Relaxed structures: Pmmn Cu3Ge(100) on R-3c LaAlO3(0001)

2 cells of Cu3Ge(100) on 2 of LaAlO3(0001), with [010] along [2-1-10]; the film is strained by +2.5% and +2.5% in the plane and −2.1% along its normal. The learned potential PET-MAD placed the film on the substrate, for up to three pairs of terminations. DFT then relaxed up to 6 Å on each side of the interface, with the rest of the substrate held and the rest of the film rigid, and the same atoms of each slab alone.

The interface (18 Al, 36 Cu, 12 Ge, 18 La and 54 O atoms), relaxed in r2SCAN+rVV10:
138
Lattice="-2.6748 4.6329 0 -8.0244 -4.6329 0 0 0 46.08" pbc="T T F"
O -5.95 2.6 7.052
La -5.327 -2.929 7.313
O -6.594 -0.942 7.476
O -9.304 -0.268 7.615
Al -8.057 -1.295 8.493
Al -5.385 3.041 8.59
O -2.523 -0.035 9.389
O -4.114 2.171 9.446
O -6.782 -2.535 9.451
O -9.333 -2.216 9.476
O -4.148 -2.184 9.513
La -10.658 -0.005 9.47
La -5.385 -0.006 9.556
O -7.773 -0.012 9.725
Al -2.652 1.532 10.444
Al -5.378 -3.07 10.636
O -5.556 -1.486 11.638
O -3.944 0.643 11.628
O -2.798 3.088 11.629
La -8.071 -1.582 11.686
La -2.634 -1.514 11.727
O -9.307 0.681 11.713
O -1.303 0.866 11.668
O -6.605 1.007 11.741
Al 0 0.002 12.75
Al -5.362 0.017 12.759
O -7.874 -3.089 13.848
La -5.35 -3.089 13.848
O -9.437 -0.902 13.848
O -4.087 -0.902 13.848
O -6.762 -0.642 13.848
O -1.413 -0.642 13.848
O -5.199 1.544 13.848
La -2.675 1.544 13.848
Al -8.024 -1.544 14.937
Al -2.675 -1.544 14.937
O -6.612 -2.186 16.026
O -8.175 0 16.026
La -5.35 0 16.026
O -2.825 0 16.026
La 0 0 16.026
O -6.612 2.186 16.026
O -1.262 2.186 16.026
O -3.937 2.447 16.026
Al -5.35 -3.089 17.114
Al -2.675 1.544 17.114
O -6.762 -3.73 18.203
La -8.024 -1.544 18.203
O -5.199 -1.544 18.203
La -2.675 -1.544 18.203
O -6.762 0.642 18.203
O -1.413 0.642 18.203
O -4.087 0.902 18.203
O -2.524 3.089 18.203
Al -5.35 0 19.292
Al 0 0 19.292
O -8.175 -3.089 20.381
La -5.35 -3.089 20.381
O -6.612 -0.902 20.381
O -9.287 -0.642 20.381
O -3.937 -0.642 20.381
O -5.5 1.544 20.381
La -2.675 1.544 20.381
O -3.937 3.73 20.381
Al -8.029 -1.53 21.477
Al -5.335 3.084 21.496
La -7.992 -4.603 22.545
O -9.421 -2.188 22.545
O -7.921 0.039 22.54
La -5.372 -0.02 22.505
O -4.096 2.099 22.531
O -6.734 -2.358 22.597
O -4.09 -2.154 22.622
O -2.446 -0.017 22.569
Al -2.644 1.526 23.6
Al -5.374 -3.069 23.746
O -2.915 3.076 24.603
O -3.85 0.534 24.723
O -9.377 0.663 24.687
O -6.617 0.803 24.664
La -7.999 -1.483 24.755
O -1.202 1.018 24.793
La -5.358 3.017 24.82
O -5.476 -1.532 24.938
Al -5.341 0.09 25.66
Al -2.645 4.507 25.724
O -9.415 -1.07 26.678
O -1.382 -0.585 26.791
O -5.088 1.412 26.777
La -2.653 1.565 26.79
Cu -9.174 -0.74 28.631
Ge -7.848 -3.06 28.722
Ge -4.124 -0.889 28.702
Cu -5.425 1.482 28.747
Cu -8.005 1.534 28.755
Cu -3.98 3.845 28.784
Cu -6.639 -0.828 28.852
Cu -2.889 1.187 29.48
Cu -8.03 -1.639 30.814
Cu -2.714 -1.476 30.77
Cu -9.316 0.672 30.773
Ge -6.827 0.726 30.797
Ge -2.651 3.118 30.788
Cu -5.405 -1.718 30.895
Cu -1.11 0.685 30.919
Cu -4.468 0.53 30.997
Cu -2.773 1.444 32.756
Ge -7.978 -3.089 32.916
Cu -9.402 -0.854 32.873
Cu -6.732 -0.806 32.863
Ge -3.989 -0.827 32.937
Cu -8.113 1.451 32.909
Cu -5.483 1.551 32.924
Cu -4.04 3.727 32.881
Cu -8.045 -1.601 34.932
Cu -5.374 -1.583 34.941
Cu -9.392 0.735 34.931
Ge -6.768 0.697 34.904
Cu -4.033 0.716 34.932
Cu -1.362 0.733 34.941
Ge -2.755 3.013 34.904
Cu -5.38 3.051 34.931
Cu -9.462 -0.858 36.919
Cu -6.752 -0.785 36.944
Cu -8.045 1.46 36.943
Cu -5.45 1.459 36.919
Cu -2.74 1.531 36.944
Cu -4.033 3.776 36.943
Ge -8.018 -3.112 36.978
Ge -4.005 -0.796 36.978
Cu -8.083 -1.567 38.937
Cu -5.397 -1.595 38.934
Cu -9.385 0.692 38.935
Cu -4.071 0.749 38.937
Cu -1.385 0.721 38.934
Cu -5.372 3.009 38.935
Ge -6.756 0.706 39.098
Ge -2.744 3.023 39.098

The strained slab of Pmmn Cu3Ge(100) alone (36 Cu and 12 Ge atoms), relaxed in r2SCAN+rVV10:
48
Lattice="-2.6748 4.6329 0 -8.0244 -4.6329 0 0 0 24" pbc="T T F"
Ge -8.012 -3.13 6.758
Ge -3.999 -0.815 6.758
Cu -9.351 -0.814 6.926
Cu -6.695 -0.847 6.924
Cu -8.049 1.501 6.924
Cu -5.337 1.499 6.926
Cu -2.681 1.47 6.924
Cu -4.039 3.816 6.925
Cu -6.718 -3.872 8.941
Cu -8.007 -1.641 8.941
Cu -5.321 -1.577 8.944
Cu -2.706 -1.557 8.941
Ge -6.718 0.705 8.892
Cu -3.993 0.675 8.941
Cu -1.308 0.738 8.944
Ge -2.705 3.021 8.892
Ge -7.992 -3.12 11.007
Cu -9.38 -0.833 10.965
Cu -6.715 -0.821 10.961
Ge -3.979 -0.804 11.007
Cu -8.037 1.472 10.962
Cu -5.367 1.483 10.965
Cu -2.702 1.496 10.961
Cu -4.025 3.788 10.962
Cu -8.008 -1.6 13.017
Cu -5.337 -1.583 13.027
Cu -9.355 0.735 13.017
Ge -6.73 0.697 12.989
Cu -3.996 0.716 13.017
Cu -1.325 0.734 13.027
Ge -2.718 3.014 12.989
Cu -5.343 3.052 13.017
Cu -9.425 -0.857 15.005
Cu -6.715 -0.785 15.029
Cu -8.008 1.461 15.028
Cu -5.413 1.46 15.005
Cu -2.703 1.532 15.029
Cu -3.996 3.777 15.028
Ge -7.98 -3.111 15.063
Ge -3.968 -0.795 15.063
Cu -8.046 -1.566 17.023
Cu -5.359 -1.594 17.019
Cu -9.347 0.693 17.02
Cu -1.347 0.722 17.019
Cu -4.033 0.75 17.023
Cu -5.335 3.01 17.02
Ge -6.719 0.707 17.184
Ge -2.707 3.023 17.184
